Relaxed crystal structures

La5TcSn2 (Pnma), relaxed in r2SCAN+rVV10:
{"group": "Pnma", "cell": {"a": 12.625, "b": 9.481, "c": 8.383}, "sites": [["La", "4c", 0.0031, 0.25, 0.0316], ["La", "4c", 0.1943, 0.25, 0.6105], ["La", "4c", 0.2983, 0.25, 0.1454], ["La", "8d", 0.0676, 0.5164, 0.3106], ["Tc", "4c", 0.0331, 0.25, 0.4214], ["Sn", "8d", 0.1709, 0.0073, 0.9175]]}

La5TcSn2 (Ibam), relaxed in r2SCAN+rVV10:
{"group": "Ibam", "cell": {"a": 12.134, "b": 12.795, "c": 6.409}, "sites": [["La", "4a", 0, 0, 0.25], ["La", "8j", 0.0872, 0.2887, 0], ["La", "8j", 0.1799, 0.5689, 0], ["Tc", "4b", 0.5, 0, 0.25], ["Sn", "8j", 0.1529, 0.8354, 0]]}

La5TcSn2 (Ibam), no spin, relaxed in r2SCAN+rVV10:
{"group": "Ibam", "cell": {"a": 12.131, "b": 12.801, "c": 6.396}, "sites": [["La", "4a", 0, 0, 0.25], ["La", "8j", 0.0872, 0.2889, 0], ["La", "8j", 0.1804, 0.5683, 0], ["Tc", "4b", 0.5, 0, 0.25], ["Sn", "8j", 0.1527, 0.835, 0]]}

La3Ni2Sn3 (Cmcm), relaxed in r2SCAN+rVV10:
{"group": "Cmcm", "cell": {"a": 4.562, "b": 11.227, "c": 15.486}, "sites": [["La", "4c", 0, 0.1315, 0.25], ["La", "8f", 0, 0.4172, 0.1086], ["Ni", "8f", 0, 0.2973, 0.6024], ["Sn", "4c", 0, 0.8304, 0.25], ["Sn", "8f", 0, 0.1356, 0.0364]]}

LaGaSn (Cmcm), no spin, relaxed in r2SCAN+rVV10:
{"group": "Cmcm", "cell": {"a": 5.042, "b": 13.496, "c": 4.546}, "sites": [["La", "4c", 0, 0.1108, 0.25], ["Sn", "4c", 0, 0.4103, 0.25], ["Ga", "4c", 0, 0.7382, 0.25]]}
